Relaxed structures from a DFT study of the bcc Mo(110) / about 10 Å of melt-quenched W2N / bcc Mo(110) junction

They can include metastable forms and reference structures, such as a clean host or a free molecule. Learned potentials proposed many of the starting structures, and made any amorphous part.

One of the parted halves (Mo60N17W33), relaxed in r2SCAN with the first 24 atoms held:
110
Lattice="8.9117 0 0 -4.4559 9.4523 0 0 0 44" pbc="T T F"
Mo 2.228 0 6.5
Mo 6.684 0 6.5
Mo 0 1.575 6.5
Mo 4.456 1.575 6.5
Mo 2.228 3.151 6.5
Mo 6.684 3.151 6.5
Mo 0 4.726 6.5
Mo 4.456 4.726 6.5
Mo -2.228 6.302 6.5
Mo 2.228 6.302 6.5
Mo 0 7.877 6.5
Mo 4.456 7.877 6.5
Mo 0 0 8.728
Mo 4.456 0 8.728
Mo 2.228 1.575 8.728
Mo 6.684 1.575 8.728
Mo 0 3.151 8.728
Mo 4.456 3.151 8.728
Mo -2.228 4.726 8.728
Mo 2.228 4.726 8.728
Mo 0 6.302 8.728
Mo 4.456 6.302 8.728
Mo -2.228 7.877 8.728
Mo 2.228 7.877 8.728
Mo 2.219 3.148 10.947
Mo 2.245 9.445 10.936
Mo 0.005 1.574 10.964
Mo 4.458 1.578 10.955
Mo 6.683 3.144 10.956
Mo -0.007 4.722 10.968
Mo 4.459 4.728 10.973
Mo -2.238 6.296 10.951
Mo 2.226 6.294 10.959
Mo 0.002 7.877 10.955
Mo 4.463 7.876 10.959
Mo -2.233 9.449 10.964
Mo 4.506 0 13.117
Mo 2.231 1.575 13.208
Mo 6.711 1.59 13.201
Mo 0.007 3.142 13.204
Mo 4.422 3.174 13.165
Mo 2.207 4.707 13.196
Mo -2.233 4.756 13.227
Mo -0.041 6.28 13.154
Mo 4.443 6.308 13.207
Mo -2.242 7.869 13.177
Mo 2.26 7.882 13.167
Mo -4.448 9.437 13.22
Mo 6.566 3.09 15.28
Mo 2.031 6.308 15.254
Mo -2.039 9.434 15.266
Mo 4.48 1.591 15.394
Mo -2.199 6.25 15.427
Mo 0.019 7.89 15.363
Mo 2.226 9.419 15.391
Mo 2.285 3.155 15.458
Mo 4.449 4.834 15.511
Mo 0.085 1.513 15.586
Mo -0.006 4.598 15.598
Mo 4.516 7.914 15.688
N 1.045 0.097 16.671
N -0.822 2.933 16.65
N 3.446 6.374 16.7
N -1.445 5.468 17.131
W 4.53 0.024 17.612
W 4.474 3.04 17.58
W 2.385 4.885 17.6
W 2.398 7.852 17.63
W 6.917 1.483 17.653
W 2.295 1.468 17.889
W -0.014 6.626 17.853
N 6.295 3.35 18.443
W -0.66 4.002 18.412
N 5.361 7.362 18.354
W -4.369 9.303 18.401
W 5.919 5.463 18.563
N -0.506 1.731 19.225
N 5.85 0.508 19.286
W -1.923 8.137 19.274
W 3.815 7.033 19.794
N 2.064 2.067 19.911
W 3.258 3.739 19.936
W 3.99 1.148 19.993
W 1.316 5.59 20.105
W 0.849 8.162 20.077
W 5.946 3.064 20.35
W 0.419 3.149 20.626
W 7.496 0.327 20.707
W -1.268 5.86 20.653
N 3.158 5.471 20.981
W 5.183 5.271 21.46
W -3.398 8.594 21.463
N 3.495 7.998 21.591
N 6.723 1.983 21.841
W 2.326 1.642 21.951
W -0.896 8.56 21.999
N 0.336 0.961 22.1
W 4.963 1.442 22.646
W -1.723 3.832 22.705
W 2.839 4.372 22.654
W 1.529 8.138 22.671
W 0.39 5.558 22.86
W -2.206 6.558 23.216
N 3.537 2.591 23.299
W 0.416 2.913 23.319
W 7.605 0.85 23.417
N 2.314 6.214 23.436
N -0.307 7.328 23.535
W 3.981 7.348 23.457
N 3.889 8.868 24.492

One of the parted halves (Mo60N5W11), relaxed in r2SCAN with the first 24 atoms held:
76
Lattice="8.9117 0 0 -4.4559 9.4523 0 0 0 44" pbc="T T F"
Mo 3.764 0.116 34.603
Mo 8.22 0.116 34.603
Mo 1.536 1.692 34.603
Mo 5.992 1.692 34.603
Mo -0.692 3.267 34.603
Mo 3.764 3.267 34.603
Mo 1.536 4.843 34.603
Mo 5.992 4.843 34.603
Mo -0.692 6.418 34.603
Mo 3.764 6.418 34.603
Mo -2.92 7.993 34.603
Mo 1.536 7.993 34.603
Mo 1.536 0.116 36.831
Mo 5.992 0.116 36.831
Mo -0.692 1.692 36.831
Mo 3.764 1.692 36.831
Mo 1.536 3.267 36.831
Mo 5.992 3.267 36.831
Mo -0.692 4.843 36.831
Mo 3.764 4.843 36.831
Mo -2.92 6.418 36.831
Mo 1.536 6.418 36.831
Mo -0.692 7.993 36.831
Mo 3.764 7.993 36.831
N 1.535 0.055 24.511
N 2.224 3.229 24.517
N 5.994 3.235 24.77
W -1.04 9.398 25.346
W 1.409 1.715 25.519
W 3.896 3.248 25.535
N 1.463 6.751 25.539
W 1.465 4.671 25.595
W 5.925 1.522 25.75
W -0.877 3.256 25.733
W 6 4.998 25.701
W -3.189 7.956 25.697
W 3.702 6.25 25.788
W -0.722 6.533 25.767
W 2.477 8.473 25.78
N 4.771 0.078 26.705
Mo -0.68 1.684 27.829
Mo 3.71 1.69 27.759
Mo 1.505 3.312 27.843
Mo -0.709 4.871 27.845
Mo 1.496 6.471 27.834
Mo -0.76 8.04 27.85
Mo 1.475 0.133 27.881
Mo 5.971 3.241 27.933
Mo 3.776 4.78 27.889
Mo -2.951 6.401 27.959
Mo 3.788 7.97 27.981
Mo 6.112 0.117 28.15
Mo 1.542 1.685 30.124
Mo -0.687 3.269 30.111
Mo 3.749 3.258 30.121
Mo 1.527 4.838 30.105
Mo 5.996 4.842 30.135
Mo -0.686 6.418 30.135
Mo -2.9 7.988 30.148
Mo 3.747 0.124 30.152
Mo 8.265 0.125 30.193
Mo 5.982 1.71 30.175
Mo 3.744 6.401 30.161
Mo 1.529 7.962 30.175
Mo 1.544 0.122 32.379
Mo 5.996 0.12 32.392
Mo -0.686 1.699 32.368
Mo 3.758 1.691 32.363
Mo 1.532 3.263 32.358
Mo 5.995 3.275 32.38
Mo -0.69 4.843 32.366
Mo 3.759 4.839 32.368
Mo -2.92 6.42 32.367
Mo 1.534 6.41 32.38
Mo -0.691 7.992 32.371
Mo 3.767 7.991 32.372
